Relaxed point defects in TaSbO5 (Cc)

Each is one defect in a periodic cell, named by the atoms that it adds and removes. Nearby atoms may have rearranged, and its site needn't be the most stable one. Unless it was free, the lattice is the bulk crystal's, which may come from another functional.

Ta in place of one O atom (O49Sb10Ta11, charge +3), loosely relaxed in r2SCAN:
70
Lattice="7.771 2.4049 -5.2497 -6.4577 7.2146 -0.0417 5.1444 7.2146 5.3331" pbc="T T T"
Sb 5.774 3.867 -4.062
Ta 2.735 5.844 -3.856
Ta 2.837 10.863 -3.841
Ta 0.478 8.656 -3.709
O 4.761 1.878 -3.257
O 4.594 6.872 -3.235
O 2.026 7.595 -2.953
O 8.433 5.011 -2.784
O -0.547 7.022 -2.646
O 5.819 9.235 -2.371
O 5.656 4.5 -2.266
O 9.581 7.538 -1.996
O 3.072 5.24 -1.927
O 3.262 9.998 -1.925
O 0.318 9.11 -1.667
O 0.289 4.369 -1.395
Sb 4.927 6.042 -1.404
Sb -1.614 8.354 -1.432
Sb 5.08 10.761 -1.43
Ta 1.983 3.623 -1.233
Ta 8.437 6.039 -1.202
O 6.753 6.784 -1.237
Ta 2.163 8.541 -1.2
Ta 8.566 10.77 -1.184
O 6.851 11.544 -1.235
O -2.474 5.234 -0.702
O 10.441 9.927 -0.666
O 4.02 12.335 -0.67
O 3.967 2.763 -0.608
O 4.019 7.666 -0.629
O 1.486 6.971 -0.266
O 1.391 2.064 -0.207
O 1.46 11.718 -0.156
O 7.933 9.248 -0.146
O 8.003 14.043 -0.094
O -1.293 7.546 0.24
O 5.004 14.682 0.197
O -1.354 3.01 0.283
O 5.051 5.242 0.326
O 5.131 10.031 0.353
O 2.445 4.431 0.654
O -3.926 6.852 0.657
O 2.463 9.299 0.669
O 9.02 11.605 0.748
O 2.484 13.999 0.667
Sb -2.177 10.9 1.129
Sb 4.246 13.066 1.131
Sb -2.145 6.012 1.159
Sb 4.33 8.5 1.22
O -0.343 5.261 1.308
Ta 1.342 6.024 1.337
O -0.401 10.079 1.283
O 6.118 12.479 1.35
O 6.096 7.672 1.501
Ta 7.839 8.349 1.46
Ta 1.294 10.81 1.451
O 3.365 6.869 1.935
O -3.119 9.262 2.001
O 3.278 11.651 2.043
O 0.839 7.533 2.413
O 7.404 9.922 2.505
O 0.726 12.345 2.523
O -2.003 11.69 2.886
O 4.41 9.244 2.982
O 1.815 9.99 3.334
O 1.796 14.729 3.358
Sb 3.587 6.011 3.712
Sb 3.622 10.813 3.823
Ta 0.679 13.207 4.156
O -1.143 13.881 4.586

Ta in place of one O atom (O49Sb10Ta11, charge +5), loosely relaxed in r2SCAN:
70
Lattice="7.771 2.4049 -5.2497 -6.4577 7.2146 -0.0417 5.1444 7.2146 5.3331" pbc="T T T"
Sb 5.597 3.607 -4.236
O 0.944 10.122 -3.954
Ta 2.678 10.786 -3.933
Ta 2.719 5.949 -3.787
O 4.63 2.081 -3.269
O 4.688 6.968 -3.332
O 2.136 7.587 -2.862
O 8.609 5.133 -2.735
O 5.735 4.588 -2.535
O -0.602 6.874 -2.346
O 5.697 9.087 -2.345
O 3.037 5.12 -2.05
O 9.598 7.615 -1.951
O 3.13 10.004 -1.978
Sb -1.593 8.295 -1.556
Sb 5.543 7.156 -1.54
Sb 4.943 10.728 -1.45
Ta 1.991 3.728 -1.28
O 0.285 4.423 -1.295
Ta 2.018 8.436 -1.258
O 0.214 9.297 -1.318
O 6.706 11.524 -1.348
Ta 8.861 6.021 -1.163
Ta 8.411 10.799 -1.155
Ta 6.017 3.955 -0.849
O -2.432 5.216 -0.782
O 10.417 9.998 -0.663
O 4.218 2.85 -0.643
O 3.906 7.723 -0.616
O 4.004 12.396 -0.637
O 1.3 11.773 -0.263
O 1.613 2.13 -0.17
O 1.437 6.933 -0.236
O 7.889 9.216 -0.217
O 7.973 14.079 -0.155
O -1.387 2.794 0.237
O 4.988 5.105 0.204
O -1.36 7.66 0.243
O 5.075 10.011 0.297
O 5.026 14.857 0.282
O -3.971 6.869 0.593
O 2.442 4.445 0.707
O 2.422 9.338 0.669
O 8.922 11.619 0.681
O 2.466 14.039 0.692
Sb -2.142 6.07 0.961
O 6.021 7.676 1.2
Sb 4.212 8.521 1.244
O -0.35 10.249 1.183
Sb -2.308 10.88 1.317
O 6.12 12.534 1.335
Sb 4.352 13.331 1.257
O -0.385 5.296 1.416
Ta 1.34 6.055 1.394
Ta 7.733 8.397 1.48
Ta 1.422 10.837 1.613
O 3.342 6.853 1.991
O -3.105 9.2 2.002
O 3.352 11.695 1.996
O 0.816 7.573 2.426
O 0.772 12.423 2.398
O 7.176 9.883 2.497
O 4.413 9.265 2.974
O -2.024 11.673 2.997
O 1.783 10.013 3.329
O 1.784 14.777 3.291
Sb 3.662 6.063 3.837
Sb 3.676 10.818 3.851
O 5.432 6.831 4.039
Ta 0.624 13.198 4.104

Ta in place of one O atom (O49Sb10Ta11, charge +7), loosely relaxed in r2SCAN:
70
Lattice="7.771 2.4049 -5.2497 -6.4577 7.2146 -0.0417 5.1444 7.2146 5.3331" pbc="T T T"
Sb 5.63 3.565 -4.251
Ta 2.743 5.942 -3.974
Ta 2.826 10.61 -4.042
O 1.011 10.231 -3.851
O 4.703 6.869 -3.415
O 4.659 2.07 -3.26
O 2.219 7.551 -2.933
O 5.733 4.543 -2.462
O -0.626 6.78 -2.429
O 5.637 9.209 -2.419
O 3.213 5.256 -2.012
O 9.631 7.527 -2.013
O 3.049 10.081 -2.049
Sb 4.908 6.273 -1.582
Sb -1.586 8.196 -1.597
Sb 4.903 10.742 -1.458
O 0.268 9.144 -1.405
O 6.697 11.537 -1.385
O 0.335 4.44 -1.273
O 6.84 6.649 -1.333
Ta 2.112 8.34 -1.301
Ta 2.03 3.779 -1.227
Ta 8.381 10.772 -1.181
Ta 8.621 6.291 -0.926
Ta -0.179 10.942 -0.886
O -2.408 5.201 -0.739
O 3.986 7.704 -0.653
O 10.448 9.948 -0.67
O 4.301 2.825 -0.64
O 3.94 12.419 -0.634
O 1.468 6.886 -0.296
O 1.501 11.635 -0.345
O 7.956 14.026 -0.279
O 1.641 2.199 -0.154
O 7.901 9.205 -0.236
O 5.135 5.105 0.033
O -1.388 7.64 0.219
O -1.348 2.777 0.293
O 5.076 10.027 0.297
O 5.061 14.819 0.257
O -3.962 6.766 0.516
O 2.552 4.523 0.646
O 2.462 9.28 0.627
O 8.949 11.588 0.669
O 2.438 14.112 0.741
Sb -2.065 6.038 1.071
O -0.275 10.29 1.072
Sb 4.277 8.525 1.247
Sb 4.441 13.227 1.164
O -0.293 5.269 1.33
Sb -2.268 10.854 1.251
O 6.185 12.433 1.348
Ta 1.377 6.084 1.397
O 6.053 7.707 1.363
Ta 7.699 8.537 1.518
Ta 1.589 10.783 1.642
O 3.384 6.859 1.98
O -3.319 9.333 2.021
O 3.384 11.656 1.999
O 0.822 12.404 2.279
O 0.825 7.603 2.378
O 7.237 10.064 2.48
O -1.901 11.696 2.89
O 4.438 9.285 2.99
O 1.811 9.986 3.348
O 1.749 14.804 3.268
Sb 3.706 6.018 3.803
Sb 3.725 10.816 3.912
Ta 0.675 13.167 3.97
O 5.479 6.798 4.082

Ta in place of one O atom (O49Sb10Ta11, charge -1), loosely relaxed in r2SCAN:
70
Lattice="7.771 2.4049 -5.2497 -6.4577 7.2146 -0.0417 5.1444 7.2146 5.3331" pbc="T T T"
Sb 5.712 3.407 -4.087
Ta 2.793 5.937 -3.96
Ta 2.493 10.849 -4.008
O 4.606 6.862 -3.709
O 0.952 9.735 -3.644
O 4.635 1.948 -3.341
O 2.188 7.445 -2.834
O 8.638 5.092 -2.699
O 5.824 4.464 -2.473
O -0.588 6.941 -2.334
O 5.533 8.989 -2.329
O 3.245 5.232 -2.086
O 9.664 7.604 -1.967
O 2.92 9.97 -1.84
Sb 4.967 6.529 -1.625
Sb -1.61 8.368 -1.519
Sb 4.809 10.615 -1.467
O 0.548 4.366 -1.353
O 6.617 11.429 -1.399
Ta 2.279 3.691 -1.278
Ta 1.918 8.41 -1.298
O 0.177 9.319 -1.248
Ta 8.366 10.807 -1.201
Ta 8.858 6.046 -1.127
O 4.24 2.912 -0.869
O -2.619 5.601 -0.789
O 7.047 6.023 -0.836
O 10.444 10.01 -0.615
Ta -0.076 11.299 -0.646
O 4.089 12.363 -0.613
O 3.664 7.703 -0.531
O 7.875 14.038 -0.286
O 1.79 2.152 -0.236
O 1.24 7.003 -0.153
O 7.911 9.203 -0.186
O 5.008 5.111 0.178
O -1.475 7.79 0.316
O 5.072 9.942 0.283
O 5.046 14.866 0.278
O -0.632 2.164 0.415
O 2.392 4.579 0.625
O -4.188 6.869 0.668
O 2.423 9.337 0.728
O 9.05 11.6 0.673
O 2.551 14.043 0.738
Sb -2.298 6.189 1.022
O -0.091 10.358 1.092
Sb 4.181 8.491 1.231
O -0.508 5.286 1.253
O 5.993 7.666 1.286
O 6.162 12.521 1.327
Sb 4.409 13.339 1.256
Ta 1.249 5.958 1.357
Ta 7.718 8.363 1.464
Sb -2.222 10.803 1.471
Ta 1.713 10.925 1.666
O 3.444 11.765 1.931
O 3.297 6.891 2.02
O -3.359 8.902 2.037
O 0.842 12.532 2.337
O 7.289 9.959 2.404
O 0.731 7.447 2.488
O 4.427 9.259 2.931
O -1.781 11.918 3.036
O 1.541 9.919 3.286
O 1.742 14.883 3.286
Sb 3.723 6.138 3.849
Ta 0.65 13.218 4.055
O 5.457 6.991 4.209
Sb 3.953 10.661 4.22

Ta in place of one O atom (O49Sb10Ta11, charge -3), loosely relaxed in r2SCAN:
70
Lattice="7.771 2.4049 -5.2497 -6.4577 7.2146 -0.0417 5.1444 7.2146 5.3331" pbc="T T T"
Sb 5.72 3.636 -4.038
Ta 2.602 5.925 -3.82
O 1.051 10.076 -3.788
Ta 2.74 10.933 -3.767
O 4.659 2.065 -3.245
O 4.643 6.88 -3.232
O 2.129 7.528 -2.857
O 8.588 5.283 -2.774
O 5.843 9.267 -2.389
O 5.772 4.442 -2.298
O -0.869 6.732 -2.292
O 9.084 7.955 -1.961
O 3.157 10.031 -1.97
O 3.104 5.179 -1.949
Sb 4.939 5.98 -1.479
Sb -1.491 8.394 -1.522
Ta 8.815 10.237 -1.477
O 0.296 4.252 -1.364
Sb 5.168 10.842 -1.364
Ta 2.057 8.488 -1.306
O 0.305 9.134 -1.337
Ta 2.031 3.604 -1.179
Ta 8.455 6.238 -1.184
O 6.655 6.826 -1.228
O 7.531 11.682 -1.248
O 4.043 2.807 -0.703
O 3.961 7.558 -0.723
O 3.847 12.861 -0.674
O -2.739 5.159 -0.496
O 1.452 6.848 -0.409
O 10.481 9.966 -0.446
O 1.515 2.042 -0.235
O 1.443 11.892 -0.168
O 7.764 9.387 -0.098
O 7.664 14.306 -0.016
O -1.484 7.609 0.207
O -1.04 2.627 0.335
O 5.007 5.215 0.281
O 5.084 9.803 0.327
O 2.484 9.241 0.597
O 5.173 14.828 0.641
O 2.478 4.433 0.671
O -4.032 6.92 0.704
O 9.159 11.891 0.795
O 2.398 14.208 0.767
O -0.396 5.274 1.143
Sb 4.303 8.276 1.13
O -0.261 10.093 1.133
Sb -2.091 10.798 1.089
Ta 1.343 6.018 1.239
Sb -2.181 6.055 1.168
Sb 4.229 13.274 1.235
Ta 1.471 10.761 1.295
O 6.13 7.523 1.409
O 6.059 12.397 1.354
Ta 7.739 8.446 1.476
O -3.166 9.292 1.775
O 3.375 11.614 1.834
O 3.167 6.89 1.852
O 0.67 7.673 1.968
O 7.297 10.019 2.489
O 0.888 12.111 2.712
O 4.621 9.007 2.884
O -1.769 11.39 2.856
O 1.765 14.877 3.343
Sb 3.78 10.427 3.806
Sb 3.767 5.668 3.983
O 5.46 6.813 4.08
Ta 1.15 10.59 4.196
Ta 0.714 13.438 4.169

Ta in place of one O atom (O49Sb10Ta11, charge +2, atomic moments summing to 0.8 μB), loosely relaxed in r2SCAN:
70
Lattice="7.771 2.4049 -5.2497 -6.4577 7.2146 -0.0417 5.1444 7.2146 5.3331" pbc="T T T"
Sb 5.768 3.854 -4.123
Ta 2.711 5.859 -3.86
Ta 2.816 10.818 -3.826
Ta 0.464 8.716 -3.452
O 4.742 1.884 -3.196
O 4.61 6.847 -3.244
O 2.066 7.529 -2.953
O 8.465 5.027 -2.789
O -0.589 6.978 -2.572
O 5.802 9.222 -2.362
O 5.668 4.492 -2.307
O 9.584 7.56 -1.969
O 3.078 5.208 -1.933
O 3.273 10.016 -1.909
O 0.239 9.088 -1.514
O 0.3 4.379 -1.385
Sb 4.928 6.011 -1.414
Sb -1.674 8.333 -1.377
Sb 5.081 10.768 -1.429
Ta 1.979 3.61 -1.207
Ta 8.45 6.042 -1.209
O 6.753 6.764 -1.239
Ta 2.175 8.531 -1.216
Ta 8.571 10.795 -1.199
O 6.85 11.558 -1.246
O -2.453 5.223 -0.704
O 10.45 9.975 -0.706
O 4.037 12.376 -0.665
O 3.933 2.761 -0.573
O 4.013 7.64 -0.639
O 1.472 6.951 -0.261
O 1.373 2.053 -0.185
O 1.479 11.714 -0.18
O 7.957 9.274 -0.147
O 7.971 14.049 -0.112
O -1.345 3 0.249
O 5.047 5.217 0.322
O -1.327 7.534 0.291
O 5.138 10.02 0.34
O 5.072 14.79 0.281
O -3.946 6.835 0.642
O 2.439 4.429 0.674
O 2.483 9.288 0.68
O 9.02 11.619 0.73
O 2.497 14.027 0.661
Sb 4.262 13.123 1.133
Sb -2.157 5.983 1.17
Sb 4.331 8.487 1.212
Sb -2.186 10.892 1.158
O -0.342 5.256 1.328
Ta 1.344 6.031 1.337
O -0.401 10.078 1.283
O 6.101 12.463 1.344
O 6.114 7.683 1.435
Ta 1.309 10.79 1.42
Ta 7.846 8.372 1.456
O 3.363 6.856 1.94
O -3.112 9.25 2.007
O 3.297 11.669 2.016
O 0.828 7.544 2.407
O 7.384 9.918 2.519
O 0.754 12.324 2.475
O -2.03 11.666 2.912
O 4.429 9.267 2.958
O 1.825 10.001 3.315
O 1.765 14.726 3.354
Sb 3.6 6.018 3.736
Sb 3.634 10.834 3.797
Ta 0.662 13.187 4.107
O 5.378 6.723 4.247

Ta in place of one O atom (O49Sb10Ta11, charge +4, atomic moments summing to 0.7 μB), loosely relaxed in r2SCAN:
70
Lattice="7.771 2.4049 -5.2497 -6.4577 7.2146 -0.0417 5.1444 7.2146 5.3331" pbc="T T T"
Sb 5.766 3.846 -4.075
Ta 2.757 5.861 -3.871
Ta 2.928 10.938 -3.85
Ta 0.457 8.594 -3.736
O 4.797 1.91 -3.252
O 4.589 6.882 -3.245
O 2.044 7.682 -2.988
O 8.431 5.006 -2.786
O -0.548 7.035 -2.673
O 5.804 9.236 -2.381
O 5.659 4.496 -2.281
O 9.578 7.529 -1.998
O 3.074 5.269 -1.934
O 3.217 9.967 -1.949
O 0.361 9.104 -1.671
O 0.286 4.362 -1.403
Sb 4.942 6.046 -1.421
Sb -1.603 8.378 -1.428
Sb 5.047 10.729 -1.422
Ta 1.995 3.655 -1.257
Ta 8.429 6.024 -1.187
O 6.758 6.794 -1.24
Ta 8.536 10.77 -1.185
O 6.817 11.524 -1.241
Ta 2.155 8.479 -1.115
O -2.483 5.234 -0.704
O 10.43 9.925 -0.651
O 4.015 12.311 -0.679
O 3.988 2.785 -0.61
O 4.023 7.66 -0.622
O 1.48 6.919 -0.265
O 1.427 2.083 -0.217
O 7.929 9.245 -0.142
O 1.456 11.712 -0.148
O 8.001 14.055 -0.11
O -1.278 7.546 0.231
O 4.974 14.658 0.19
O -1.348 3 0.293
O 5.07 5.269 0.317
O 5.107 10.025 0.367
O -3.931 6.874 0.646
O 2.453 4.432 0.652
O 2.447 9.284 0.677
O 9.011 11.612 0.74
O 2.491 13.99 0.67
Sb -2.154 6.018 1.144
Sb -2.159 10.939 1.12
Sb 4.246 13.029 1.129
Sb 4.339 8.485 1.241
O -0.362 5.249 1.312
O -0.407 10.083 1.296
Ta 1.321 5.99 1.375
O 6.131 12.499 1.36
O 6.102 7.662 1.518
Ta 7.839 8.34 1.461
Ta 1.284 10.82 1.472
O 3.361 6.869 1.937
O -3.105 9.281 1.989
O 3.275 11.635 2.053
O 0.831 7.523 2.412
O 7.422 9.922 2.503
O 0.722 12.363 2.518
O -1.998 11.707 2.888
O 4.407 9.229 3
O 1.805 9.986 3.338
O 1.816 14.739 3.355
Sb 3.579 6.019 3.712
Sb 3.617 10.801 3.835
Ta 0.675 13.225 4.151
O -1.163 13.871 4.622

Ta in place of one O atom (O49Sb10Ta11, charge +6, atomic moments summing to 0.9 μB), loosely relaxed in r2SCAN:
70
Lattice="7.771 2.4049 -5.2497 -6.4577 7.2146 -0.0417 5.1444 7.2146 5.3331" pbc="T T T"
Sb 5.613 3.587 -4.243
Ta 2.747 5.952 -3.969
Ta 2.797 10.579 -4.037
O 0.982 10.218 -3.864
O 4.704 6.875 -3.415
O 4.651 2.05 -3.323
O 2.196 7.538 -2.94
O 5.761 4.549 -2.469
O -0.639 6.779 -2.409
O 5.616 9.225 -2.433
O 3.223 5.251 -2.019
O 9.647 7.532 -2.001
O 3.016 9.991 -2.023
Sb 4.936 6.258 -1.589
Sb -1.598 8.222 -1.612
O 6.862 6.694 -1.354
O 0.276 9.127 -1.443
Sb 4.854 10.725 -1.443
O 6.655 11.541 -1.433
O 0.371 4.412 -1.274
Ta 2.094 8.314 -1.297
Ta 2.076 3.759 -1.203
Ta 8.36 10.818 -1.206
Ta 8.625 6.277 -0.942
O 4.317 2.811 -0.764
Ta -0.2 10.914 -0.846
O -2.402 5.198 -0.747
O 3.985 7.668 -0.651
O 10.439 9.984 -0.672
O 3.962 12.421 -0.593
O 1.525 11.643 -0.399
O 1.445 6.87 -0.276
O 7.964 14.026 -0.282
O 7.889 9.26 -0.238
O 1.657 2.177 -0.14
O 5.155 5.107 0.014
O -1.421 7.659 0.213
O -1.343 2.782 0.28
O 5.09 10.004 0.297
O 5.052 14.861 0.301
O -3.965 6.75 0.514
O 2.493 9.258 0.622
O 2.532 4.54 0.656
O 8.943 11.607 0.66
O 2.432 14.118 0.722
O -0.14 10.25 1.026
Sb -2.074 6.048 1.06
Sb 4.29 8.497 1.24
Sb 4.453 13.247 1.174
O -0.305 5.278 1.333
O 6.192 12.437 1.336
Ta 1.377 6.069 1.412
O 6.069 7.692 1.353
Sb -2.309 10.823 1.382
Ta 7.711 8.548 1.497
Ta 1.634 10.785 1.605
O 3.384 6.864 1.995
O 3.427 11.668 2.001
O -3.554 9.351 2.149
O 0.835 12.396 2.267
O 0.822 7.603 2.387
O 7.244 10.052 2.49
O 4.443 9.28 2.977
O -1.872 11.764 2.984
O 1.748 14.791 3.249
O 1.824 9.997 3.333
Sb 3.71 6.065 3.843
Sb 3.746 10.819 3.899
Ta 0.674 13.164 3.951
O 5.498 6.841 4.115

Ta in place of one O atom (O49Sb10Ta11, charge -2, atomic moments summing to 0.7 μB), loosely relaxed in r2SCAN:
70
Lattice="7.771 2.4049 -5.2497 -6.4577 7.2146 -0.0417 5.1444 7.2146 5.3331" pbc="T T T"
Sb 5.626 3.636 -4.009
Ta 2.712 5.839 -3.763
O 0.958 10.15 -3.792
Ta 2.715 10.924 -3.772
O 4.652 2.028 -3.273
O 4.671 6.855 -3.284
O 2.14 7.524 -2.95
O 8.542 5.336 -2.833
O 5.681 4.458 -2.292
O -0.758 6.838 -2.339
O 5.816 9.26 -2.318
O 3.05 5.173 -1.955
O 3.04 10.001 -1.979
O 9.221 8.023 -1.922
Sb 4.963 6.057 -1.487
Sb -1.448 8.454 -1.509
O 0.146 4.194 -1.392
Ta 2.029 8.455 -1.366
Ta 8.486 6.322 -1.279
O 0.308 9.231 -1.269
Ta 8.772 10.048 -1.277
Sb 5.045 10.787 -1.322
Ta 1.88 3.574 -1.184
O 6.688 6.889 -1.236
O 7.198 11.241 -1.144
O 3.913 2.774 -0.814
O 3.922 7.634 -0.76
O 3.851 13.054 -0.718
O -2.381 5.342 -0.553
O 10.534 9.961 -0.491
O 1.369 6.886 -0.422
O 1.375 11.833 -0.427
O 1.393 2.011 -0.255
O 7.73 9.05 -0.083
O 8.16 14.012 -0.129
O 5.017 5.286 0.225
O -1.317 2.729 0.343
O -1.424 7.751 0.28
O 5.233 9.747 0.384
O 5.262 14.996 0.549
O 2.374 4.431 0.607
O 2.541 9.345 0.561
O -3.967 6.857 0.763
O 8.943 11.58 0.779
O 2.353 14.091 0.856
Sb -2.122 10.776 0.974
Ta 1.846 11.067 1.108
Sb -2.07 6.118 1.207
Ta 1.425 6.08 1.23
Sb 4.282 8.322 1.154
O 6.107 12.549 1.247
Sb 4.303 13.478 1.167
O -0.32 5.323 1.278
O 6.033 7.456 1.572
Ta 7.65 8.345 1.597
O 0.207 10.167 1.609
O 3.211 6.829 1.687
O 3.554 11.732 1.675
O -3.309 9.209 1.862
O 0.804 7.71 2.127
O 7.194 9.978 2.467
O 1.089 12.223 2.672
O 4.283 9.021 2.94
O -1.555 11.084 3.366
O 1.843 14.879 3.388
Ta 0.157 10.479 3.505
Sb 3.936 5.795 3.937
Sb 3.475 10.556 3.892
Ta 0.983 13.389 4.25
O -0.774 13.914 4.202

Sb in place of one O atom (O49Sb11Ta10, charge +1), loosely relaxed in r2SCAN:
70
Lattice="7.771 2.4049 -5.2497 -6.4577 7.2146 -0.0417 5.1444 7.2146 5.3331" pbc="T T T"
Sb 5.631 3.808 -4.084
Ta 3.016 11.019 -3.875
Ta 2.711 5.91 -3.846
Sb 1.012 8.98 -3.824
O 4.658 6.864 -3.26
O 4.491 1.961 -3.219
O 8.489 5.054 -2.794
O 2.237 7.517 -2.72
O -0.718 6.843 -2.488
O 5.807 9.238 -2.385
O 5.676 4.498 -2.28
O 9.542 7.514 -2.004
O 3.111 5.192 -1.934
O 3.263 9.995 -1.9
O 0.399 9.122 -1.6
Sb -1.527 8.342 -1.525
Sb 4.946 6.042 -1.428
Sb 5.068 10.729 -1.364
Ta 1.981 3.631 -1.259
O 0.294 4.391 -1.34
Ta 8.438 6.006 -1.166
O 6.767 6.774 -1.225
Ta 8.557 10.765 -1.227
O 6.827 11.538 -1.215
Ta 2.175 8.491 -1.08
O 10.372 9.931 -0.757
O -2.498 5.219 -0.707
O 3.984 2.728 -0.608
O 4.054 7.637 -0.577
O 4.001 12.305 -0.621
O 1.364 2.057 -0.267
O 1.495 6.918 -0.202
O 7.9 9.256 -0.177
O 1.462 11.665 -0.181
O 7.922 14.191 -0.025
O 4.95 14.665 0.103
O -1.413 2.952 0.247
O -1.289 7.567 0.199
O 5.073 5.24 0.305
O 5.167 9.969 0.388
O -3.896 6.905 0.608
O 2.458 4.383 0.673
O 8.931 11.641 0.719
O 2.434 14.004 0.668
O 2.523 9.259 0.758
Sb -2.147 6.041 1.123
Sb -2.124 10.89 1.094
Sb 4.253 13.176 1.151
O -0.371 5.239 1.297
Sb 4.378 8.442 1.283
O -0.357 10.056 1.281
Ta 1.329 5.956 1.373
O 6.104 12.531 1.388
O 6.123 7.628 1.532
Ta 7.855 8.41 1.458
Ta 1.34 10.786 1.452
O 3.345 6.829 1.945
O -3.009 9.254 2.048
O 3.31 11.642 2.014
O 0.79 7.508 2.381
O 7.219 9.964 2.467
O 0.756 12.31 2.49
O -2.023 11.649 2.842
O 4.405 9.249 3.007
O 1.799 9.993 3.335
O 1.775 14.758 3.362
Sb 3.564 5.958 3.712
Sb 3.627 10.838 3.819
Ta 0.685 13.269 4.063
O 5.348 6.71 4.211

Sb in place of one O atom (O49Sb11Ta10, charge +3), loosely relaxed in r2SCAN:
70
Lattice="7.771 2.4049 -5.2497 -6.4577 7.2146 -0.0417 5.1444 7.2146 5.3331" pbc="T T T"
Sb 5.571 3.732 -4.077
Ta 2.724 5.887 -3.86
Sb 0.916 8.835 -3.842
Ta 3.055 10.968 -3.837
O 4.631 6.862 -3.263
O 4.489 1.996 -3.212
O 8.456 4.969 -2.784
O 2.131 7.508 -2.781
O -0.544 7.095 -2.643
O 5.788 9.25 -2.395
O 5.674 4.476 -2.298
O 9.582 7.512 -1.985
O 3.104 5.196 -1.942
O 3.212 9.961 -1.932
O 0.399 9.146 -1.602
Sb -1.551 8.397 -1.493
Sb 4.957 6.034 -1.447
Sb 5.042 10.724 -1.376
Ta 1.989 3.641 -1.256
O 0.284 4.371 -1.325
O 6.796 11.541 -1.255
Ta 8.446 5.993 -1.18
O 6.78 6.772 -1.241
Ta 8.514 10.767 -1.242
Ta 2.133 8.443 -1.038
O -2.487 5.185 -0.691
O 10.361 9.919 -0.737
O 4 2.771 -0.6
O 4.036 7.634 -0.607
O 4.053 12.364 -0.643
O 1.443 2.058 -0.203
O 1.468 6.884 -0.214
O 7.878 9.263 -0.173
O 1.502 11.685 -0.158
O 7.909 14.19 -0.03
O -1.287 7.537 0.182
O 5.079 14.819 0.244
O -1.383 2.849 0.269
O 5.098 5.274 0.305
O 5.118 9.991 0.382
O -3.915 6.879 0.624
O 2.508 14.031 0.646
O 2.468 4.402 0.68
O 2.489 9.254 0.731
O 8.915 11.623 0.696
Sb -2.147 6.021 1.125
Sb -2.117 10.945 1.104
Sb 4.261 13.151 1.169
O -0.378 5.208 1.321
Sb 4.374 8.438 1.26
O -0.365 10.08 1.287
Ta 1.315 5.931 1.4
O 6.104 12.518 1.369
O 6.121 7.623 1.518
Ta 7.846 8.399 1.451
Ta 1.334 10.801 1.474
O 3.343 6.842 1.922
O -3.037 9.287 2.004
O 3.313 11.672 2.062
O 0.788 7.499 2.373
O 7.214 9.932 2.491
O 0.742 12.33 2.484
O -2.015 11.68 2.882
O 4.396 9.223 2.994
O 1.793 9.986 3.333
O 1.825 14.731 3.35
Sb 3.59 6.021 3.696
Sb 3.628 10.784 3.853
Ta 0.696 13.264 4.067
O 5.367 6.75 4.246

Sb in place of one O atom (O49Sb11Ta10, charge +5), loosely relaxed in r2SCAN:
70
Lattice="7.771 2.4049 -5.2497 -6.4577 7.2146 -0.0417 5.1444 7.2146 5.3331" pbc="T T T"
Sb 5.61 3.542 -4.175
Ta 2.65 5.896 -3.942
O 0.967 10.079 -3.907
Ta 2.692 10.787 -3.902
O 4.672 6.869 -3.358
O 4.654 2.011 -3.273
O 2.158 7.508 -2.914
O 8.596 5.07 -2.679
O 5.703 4.451 -2.378
O -0.673 6.835 -2.419
O 5.715 9.213 -2.336
O 3.172 5.216 -2.007
O 9.658 7.665 -2.023
O 3.114 9.977 -1.975
Sb 4.887 6.182 -1.558
Sb -1.553 8.304 -1.529
O 0.282 9.24 -1.361
Sb 4.934 10.766 -1.445
O 0.403 4.412 -1.252
Ta 8.65 6.274 -1.268
Ta 2.102 8.366 -1.321
O 6.746 11.528 -1.268
Ta 2.097 3.647 -1.244
O 6.792 6.625 -1.247
Ta 8.391 10.662 -1.113
Sb 0.286 11.172 -0.8
O -2.397 5.183 -0.656
O 4.083 2.776 -0.63
O 3.961 7.646 -0.623
O 10.451 9.94 -0.623
O 3.833 12.331 -0.599
O 1.44 6.925 -0.294
O 1.532 2.145 -0.166
O 7.904 9.097 -0.212
O 7.944 14.045 -0.203
O 5.198 5.04 0.057
O -1.332 7.627 0.243
O 5.034 14.768 0.207
O -1.355 2.749 0.345
O 5.093 10.02 0.311
O -3.965 6.849 0.612
O 2.551 4.515 0.651
O 2.438 9.351 0.653
O 8.911 11.545 0.733
O 2.404 13.941 0.676
Sb -2.119 6.09 1.138
O -0.242 10.236 1.12
Sb 4.282 8.537 1.241
Sb -2.216 10.821 1.187
Sb 4.283 13.259 1.177
O 6.068 12.465 1.349
O -0.315 5.309 1.369
Ta 1.374 6.079 1.351
O 6.039 7.669 1.384
Ta 7.748 8.338 1.514
Ta 1.536 10.667 1.864
O 3.395 6.887 1.974
O -3.113 9.246 2
O 3.345 11.611 2.091
O 0.854 7.613 2.397
O 0.839 12.351 2.405
O 7.269 9.924 2.479
O -1.952 11.689 2.852
O 4.393 9.271 3.011
O 1.806 14.757 3.304
O 1.793 9.932 3.523
Sb 3.734 6.032 3.796
Sb 3.794 10.834 3.984
O 5.502 6.792 4.065
Ta 0.714 13.205 4.099
